Relaxed structures from a DFT study of one CH4 molecule in organosilicate glass (SiCOH) with CH2 as a quarter of its bridges (modelled as Si32C16O48H32)

They can include metastable forms, forms that only their symmetry keeps from distorting, and reference structures, such as a clean host or a free molecule. Many lattices were held, and may come from another functional. Learned potentials proposed many of the starting structures, and made any amorphous part.

A cell of the film with one added CH4 (17 C, 36 H, 48 O and 32 Si atoms), relaxed in r2SCAN+rVV10:
133
Lattice="12.0024 0.1335 0.069 0.1336 11.9619 -0.0575 0.0689 -0.0571 11.9627" pbc="T T T"
H 7.176 0.188 0.148
H 1.132 5.548 0.092
Si 3.176 9.648 0.091
H 1.532 1.349 0.33
C 4.709 8.631 0.35
C 0.461 1.134 0.362
H 4.339 7.591 0.399
O 10.401 10.01 0.445
H 0.309 0.065 0.532
O 5.233 2.776 0.63
C 8.242 11.806 0.555
H 8.764 0.723 0.704
H 12.007 1.829 1.25
O 6.324 5.029 1.465
Si 10.403 6.503 1.525
O 7.1 7.549 1.456
O 2.346 9.834 1.486
H 9.078 4.474 1.706
Si 5.923 8.667 1.744
Si 5.677 3.611 1.922
O 11.866 5.997 2.036
Si 10.435 9.587 2
O 10.218 7.996 2.134
O 6.626 10.096 2.054
C 9.058 5.454 2.198
Si 7.336 6.097 2.174
Si 7.887 11.123 2.228
O 11.87 10.025 2.583
O 6.782 2.753 2.715
Si 1.392 9.394 2.728
O 2.29 5.366 2.802
O 9.212 10.329 2.77
O 4.41 3.848 2.881
O 1.378 7.796 2.97
Si 0.952 6.236 3.119
O 5.147 8.182 3.105
H 9.271 5.285 3.263
O 7.405 0.283 3.396
O 6.854 6.279 3.737
H 4.18 11.794 3.692
Si 3.455 4.782 3.782
Si 7.149 1.791 3.966
H 9.163 3.114 4.066
O 1.91 10.137 4.055
Si 5.523 7.065 4.229
H 5.263 10.516 4.199
O 4.304 6.026 4.406
H 11.421 5.154 4.56
C 4.508 11.217 4.571
H 2.21 2.952 4.74
C 8.599 2.537 4.811
C 0.23 5.713 4.761
O 5.867 1.664 4.967
H 9.268 1.714 5.107
C 2.666 3.864 5.153
Si 3.031 10.296 5.197
H 11.76 6.699 5.337
O 5.829 7.784 5.65
O 3.427 8.813 5.738
Si 5.143 0.468 5.784
H 3.409 3.535 5.892
Si 1.329 4.839 5.988
H 9.608 5.644 6.015
H 7.874 5.899 6.177
Si 8.467 3.484 6.443
O 2.368 11.117 6.439
C 8.72 5.325 6.577
O 3.976 1.127 6.726
Si 4.675 8.326 6.656
O 6.361 11.745 6.748
O 1.957 6 6.928
H 11.035 0.291 7.001
O 0.486 3.819 6.958
H 6.079 3.615 7.148
O 9.765 2.89 7.253
H 9.479 11.871 7.281
Si 2.687 0.409 7.414
O 1.447 1.423 7.438
H 6.742 1.993 7.38
C 6.969 3.061 7.47
O 4.215 7.132 7.623
O 5.156 9.565 7.56
C 10.298 0.2 7.811
O 7.715 9.921 8.043
Si 6.287 10.655 7.959
Si 0.844 2.752 8.126
Si 2.724 6.751 8.117
H 11.315 6.235 8.235
Si 8.927 5.865 8.376
O 8.377 7.4 8.435
H 1.169 10.552 8.403
Si 10.069 1.914 8.514
O 1.899 8.08 8.511
O 10.177 9.369 8.534
O 3.191 11.85 8.841
H 10.903 4.686 8.913
Si 8.658 8.912 8.904
C 10.684 5.758 9.005
Si 10.83 10.822 8.961
O 11.536 2.464 9.053
O 1.968 3.358 9.108
Si 7.376 3.41 9.239
O 7.97 4.935 9.337
C 0.588 10.384 9.316
O 2.907 5.816 9.404
C 5.902 11.405 9.604
H 6.403 0.337 9.75
C 8.722 2.217 9.793
Si 1.178 8.715 9.833
H 0.907 11.148 10.034
H 8.293 1.25 10.075
Si 4.198 11.919 10.115
O 6.018 3.304 10.151
Si 2.323 4.528 10.185
O 10.009 11.352 10.286
O 12.048 7.813 10.419
H 6.286 10.707 10.357
O 4.118 1.495 10.647
Si 11.476 6.296 10.606
H 9.194 2.602 10.709
C 8.365 9.088 10.727
H 7.292 9.065 10.936
O 2.288 8.794 11.022
Si 4.764 2.902 11.081
O 3.574 3.996 11.081
C 0.833 5.006 11.14
H 8.769 8.185 11.206
H 12.072 1.5 11.446
H 5.325 8.606 11.359
O 3.627 11.022 11.355
H 0.34 4.085 11.49
Si 9.261 10.539 11.472
O 10.416 6.394 11.867

A cell of the film with one added CH4 (17 C, 36 H, 48 O and 32 Si atoms), relaxed in r2SCAN+rVV10:
133
Lattice="12.0024 0.1335 0.069 0.1336 11.9619 -0.0575 0.0689 -0.0571 11.9627" pbc="T T T"
H 1.063 5.695 0.12
Si 3.122 9.812 0.114
H 7.108 0.348 0.179
H 4.293 7.762 0.418
C 4.659 8.804 0.373
O 10.34 10.179 0.464
C 8.177 11.972 0.581
H 8.697 0.892 0.723
O 5.165 2.947 0.653
O 6.267 5.192 1.491
Si 10.342 6.666 1.546
O 7.043 7.712 1.481
O 2.291 9.989 1.509
H 9.02 4.636 1.743
Si 5.87 8.834 1.771
Si 5.616 3.776 1.947
Si 10.377 9.75 2.016
O 11.807 6.163 2.052
O 10.154 8.16 2.149
O 6.577 10.26 2.086
C 9 5.619 2.228
Si 7.277 6.261 2.201
Si 7.834 11.291 2.256
O 11.814 10.179 2.601
O 6.721 2.91 2.733
Si 1.336 9.55 2.749
O 2.229 5.521 2.827
O 9.164 10.501 2.794
O 4.355 4.014 2.913
O 1.321 7.953 2.998
Si 0.891 6.392 3.14
O 5.091 8.352 3.13
H 9.216 5.459 3.294
O 7.355 0.449 3.427
H 11.723 2.487 3.369
H 1.032 1.194 3.645
H 4.113 11.975 3.717
H 11.347 0.791 3.794
Si 3.398 4.949 3.812
O 6.794 6.445 3.762
C 12.02 1.631 3.981
Si 7.091 1.959 3.991
H 9.094 3.297 4.087
O 1.849 10.3 4.075
H 5.195 10.691 4.21
Si 5.464 7.235 4.254
O 4.242 6.201 4.426
H 11.376 5.276 4.564
C 4.442 11.391 4.59
C 8.539 2.712 4.832
H 2.178 3.118 4.797
C 0.163 5.858 4.774
O 5.81 1.83 4.992
H 11.982 1.903 5.038
H 9.218 1.896 5.118
C 2.621 4.042 5.194
Si 2.969 10.467 5.217
H 11.666 6.832 5.344
O 5.77 7.951 5.676
Si 5.081 0.636 5.807
O 3.37 8.986 5.759
H 3.369 3.737 5.938
Si 1.266 5.005 6.012
H 9.555 5.806 6.04
H 7.821 6.065 6.198
Si 8.411 3.65 6.467
O 2.303 11.287 6.459
C 8.665 5.491 6.601
O 3.914 1.297 6.747
Si 4.613 8.494 6.679
O 6.295 11.908 6.771
H 10.987 0.454 7.029
O 0.423 3.98 6.977
O 1.871 6.178 6.953
H 6.023 3.783 7.17
O 9.709 3.051 7.274
H 9.296 0.076 7.361
Si 2.627 0.577 7.435
H 6.686 2.16 7.403
O 1.386 1.589 7.464
C 6.913 3.228 7.494
O 4.141 7.298 7.638
O 5.098 9.725 7.591
C 10.248 0.366 7.836
Si 6.227 10.819 7.984
Si 2.65 6.928 8.136
O 7.657 10.089 8.068
Si 0.784 2.92 8.15
H 11.256 6.411 8.257
Si 8.869 6.032 8.399
Si 10.015 2.08 8.539
O 8.317 7.567 8.457
O 1.83 8.26 8.531
H 1.121 10.746 8.473
O 10.119 9.534 8.561
O 3 0.053 8.918
H 10.85 4.858 8.927
Si 8.599 9.078 8.928
C 10.628 5.928 9.025
Si 10.769 10.989 8.99
O 11.479 2.634 9.081
O 1.914 3.532 9.122
Si 7.319 3.576 9.262
O 7.915 5.101 9.36
O 2.833 5.995 9.425
C 0.522 10.555 9.369
C 5.843 11.569 9.629
H 6.345 0.5 9.777
C 8.665 2.383 9.814
Si 1.118 8.882 9.865
H 8.234 1.416 10.094
H 0.821 11.309 10.108
Si 4.005 0.124 10.196
O 5.964 3.47 10.177
Si 2.264 4.699 10.203
O 9.935 11.52 10.307
H 6.224 10.87 10.382
O 11.993 7.976 10.452
Si 11.417 6.459 10.629
O 4.059 1.664 10.664
H 9.135 2.766 10.731
C 8.304 9.25 10.751
O 2.239 8.953 11.044
H 7.231 9.222 10.959
Si 4.705 3.07 11.101
O 3.519 4.17 11.092
C 0.77 5.163 11.16
H 8.711 8.348 11.229
H 5.278 8.782 11.383
O 3.563 11.19 11.377
H 0.275 4.238 11.493
Si 9.194 10.704 11.495
O 10.353 6.551 11.887

A cell of the film with one added CH4 (17 C, 36 H, 48 O and 32 Si atoms), relaxed in r2SCAN+rVV10:
133
Lattice="12.0024 0.1335 0.069 0.1336 11.9619 -0.0575 0.0689 -0.0571 11.9627" pbc="T T T"
H 7.169 0.087 0.125
H 1.129 5.375 0.061
Si 3.209 9.529 0.055
C 4.747 8.523 0.325
H 4.381 7.482 0.372
O 10.446 9.972 0.392
C 8.243 11.721 0.526
O 5.256 2.696 0.591
H 8.751 0.647 0.674
O 6.382 4.922 1.449
O 7.134 7.448 1.447
O 2.374 9.704 1.447
Si 10.435 6.397 1.468
Si 5.953 8.564 1.727
H 9.13 4.368 1.789
Si 5.713 3.51 1.891
Si 10.473 9.502 1.933
O 11.905 5.909 1.976
O 10.253 7.91 2.013
O 6.652 9.996 2.035
C 9.104 5.379 2.213
Si 7.375 5.999 2.168
Si 7.912 11.024 2.198
O 11.902 9.921 2.542
O 6.804 2.623 2.672
Si 1.421 9.283 2.695
O 9.246 10.227 2.711
O 2.325 5.263 2.762
O 4.451 3.754 2.854
O 1.4 7.689 2.961
Si 0.98 6.125 3.077
O 5.176 8.084 3.088
H 9.334 5.285 3.284
O 7.448 0.171 3.385
O 6.878 6.176 3.726
H 4.218 11.696 3.659
Si 3.486 4.682 3.75
Si 7.181 1.684 3.937
H 9.16 3.056 4.015
O 1.94 10.041 4.015
Si 5.547 6.965 4.213
H 5.291 10.411 4.167
O 4.326 5.928 4.383
H 11.466 4.981 4.479
C 4.539 11.116 4.537
H 9.669 7.862 4.562
H 2.252 2.843 4.712
C 0.245 5.568 4.698
C 8.629 2.455 4.764
O 5.903 1.557 4.942
H 9.325 1.649 5.038
C 2.7 3.761 5.121
H 10.558 9.316 5.098
Si 3.059 10.197 5.159
H 11.736 6.535 5.265
C 9.842 8.545 5.395
O 5.852 7.678 5.637
O 3.457 8.716 5.702
H 8.898 9.017 5.672
Si 5.177 0.359 5.755
H 3.444 3.443 5.862
Si 1.348 4.729 5.942
H 9.644 5.537 5.991
H 7.912 5.801 6.137
H 10.234 8.004 6.256
Si 8.497 3.383 6.407
O 2.398 11.011 6.407
C 8.751 5.224 6.548
Si 4.691 8.227 6.633
O 4.012 1.018 6.7
O 6.394 11.628 6.717
O 0.512 3.709 6.917
O 1.956 5.912 6.868
H 11.088 0.168 6.97
H 6.11 3.515 7.108
O 9.794 2.774 7.209
H 9.527 11.75 7.231
H 6.771 1.891 7.338
Si 2.716 0.303 7.38
O 1.473 1.313 7.386
C 6.999 2.958 7.43
O 5.178 9.46 7.542
O 4.208 7.04 7.596
C 10.341 0.082 7.771
Si 6.312 10.549 7.938
O 7.737 9.812 8.036
Si 0.872 2.639 8.081
Si 2.711 6.658 8.069
H 11.33 6.189 8.189
Si 8.953 5.761 8.347
O 8.394 7.292 8.433
Si 10.101 1.8 8.471
O 1.874 7.98 8.469
O 10.2 9.256 8.548
H 1.215 10.499 8.479
H 10.961 4.607 8.81
O 3.21 11.752 8.812
C 10.72 5.668 8.948
Si 8.676 8.803 8.904
Si 10.848 10.719 8.945
O 11.566 2.354 9.012
O 2.006 3.24 9.056
Si 7.408 3.298 9.199
O 8.007 4.821 9.305
O 2.887 5.718 9.353
C 0.595 10.281 9.354
C 5.923 11.307 9.576
H 6.421 0.241 9.719
C 8.751 2.104 9.746
Si 1.192 8.598 9.821
H 8.319 1.138 10.025
O 6.05 3.185 10.108
Si 2.343 4.414 10.134
H 0.874 11.015 10.119
Si 4.218 11.816 10.088
O 9.991 11.276 10.236
H 6.309 10.613 10.333
O 12.079 7.687 10.428
O 4.139 1.39 10.626
Si 11.501 6.165 10.565
H 9.224 2.486 10.663
C 8.384 8.992 10.725
H 7.313 8.967 10.941
Si 4.791 2.801 11.04
O 3.609 3.904 11.019
O 2.338 8.666 10.977
C 0.845 4.858 11.092
H 8.797 8.097 11.212
H 5.37 8.498 11.338
O 3.648 10.91 11.322
H 0.346 3.928 11.405
Si 9.272 10.464 11.441
O 10.424 6.231 11.814

A cell of the film (16 C, 32 H, 48 O and 32 Si atoms), relaxed in r2SCAN+rVV10:
128
Lattice="12.0024 0.1335 0.069 0.1336 11.9619 -0.0575 0.0689 -0.0571 11.9627" pbc="T T T"
H 1.135 5.509 0.096
Si 3.2 9.642 0.082
H 7.184 0.162 0.15
C 4.733 8.627 0.345
H 4.362 7.586 0.387
O 10.41 9.984 0.443
O 5.249 2.768 0.623
C 8.252 11.785 0.554
H 8.771 0.705 0.697
O 7.119 7.536 1.449
O 6.335 5.019 1.467
Si 10.423 6.49 1.523
O 2.363 9.824 1.473
H 9.093 4.461 1.685
Si 5.942 8.653 1.743
Si 5.693 3.598 1.918
O 11.886 5.982 2.032
Si 10.452 9.569 1.999
O 10.236 7.978 2.142
O 6.646 10.08 2.064
C 9.075 5.437 2.186
Si 7.355 6.085 2.169
Si 7.906 11.108 2.231
O 11.888 10.009 2.578
O 6.804 2.74 2.707
Si 1.413 9.382 2.717
O 2.312 5.352 2.8
O 9.233 10.316 2.771
O 4.426 3.824 2.88
O 1.402 7.783 2.957
Si 0.974 6.224 3.113
O 5.164 8.162 3.099
H 9.288 5.258 3.249
O 7.426 0.273 3.396
O 6.881 6.27 3.734
H 4.198 11.791 3.686
Si 3.475 4.765 3.78
Si 7.17 1.782 3.962
O 1.932 10.125 4.044
H 9.181 3.108 4.063
Si 5.545 7.049 4.226
H 5.28 10.511 4.188
O 4.332 6.005 4.403
H 11.439 5.155 4.56
C 4.526 11.211 4.563
H 2.225 2.942 4.741
C 8.621 2.528 4.807
C 0.252 5.71 4.757
O 5.886 1.658 4.961
H 9.292 1.706 5.099
C 2.684 3.853 5.152
Si 3.05 10.289 5.188
H 11.788 6.7 5.332
O 5.848 7.77 5.646
O 3.449 8.807 5.732
Si 5.162 0.461 5.777
H 3.425 3.524 5.892
Si 1.348 4.832 5.984
H 9.631 5.631 6.008
H 7.897 5.886 6.168
Si 8.491 3.473 6.442
O 2.385 11.112 6.429
C 8.743 5.314 6.571
Si 4.695 8.319 6.65
O 3.996 1.121 6.718
O 6.382 11.739 6.739
O 0.499 3.811 6.948
O 1.978 5.988 6.928
H 11.054 0.283 7.007
H 6.102 3.601 7.146
O 9.789 2.88 7.254
H 9.499 11.87 7.294
Si 2.707 0.402 7.406
O 1.469 1.418 7.434
H 6.77 1.981 7.383
C 6.994 3.05 7.47
O 4.231 7.129 7.619
O 5.182 9.556 7.552
C 10.321 0.196 7.82
O 7.74 9.919 8.034
Si 6.311 10.649 7.95
Si 0.866 2.75 8.119
Si 2.74 6.751 8.113
H 11.332 6.248 8.231
Si 8.948 5.86 8.367
O 8.396 7.395 8.418
H 1.194 10.566 8.426
Si 10.097 1.911 8.52
O 1.91 8.08 8.496
O 10.2 9.361 8.534
O 3.213 11.84 8.831
H 10.932 4.691 8.895
Si 8.678 8.904 8.894
C 10.706 5.761 8.997
Si 10.848 10.815 8.967
O 11.564 2.464 9.056
O 1.998 3.366 9.087
Si 7.4 3.405 9.237
O 7.992 4.933 9.331
C 0.605 10.38 9.33
O 2.921 5.828 9.41
C 5.925 11.395 9.596
H 6.429 0.324 9.748
C 8.749 2.22 9.797
Si 1.201 8.709 9.829
H 8.323 1.254 10.089
O 6.044 3.302 10.15
H 0.914 11.137 10.062
Si 4.221 11.912 10.106
Si 2.345 4.527 10.176
H 6.303 10.692 10.347
O 10.021 11.338 10.29
O 12.076 7.804 10.421
O 4.143 1.491 10.629
Si 11.497 6.29 10.601
H 9.22 2.616 10.71
C 8.379 9.07 10.717
H 7.306 9.043 10.924
O 2.323 8.784 11.006
Si 4.785 2.896 11.073
O 3.596 3.992 11.069
C 0.847 4.987 11.13
H 8.784 8.165 11.192
O 3.648 11.019 11.347
H 5.352 8.605 11.356
H 0.347 4.06 11.451
Si 9.271 10.518 11.471
O 10.438 6.389 11.864
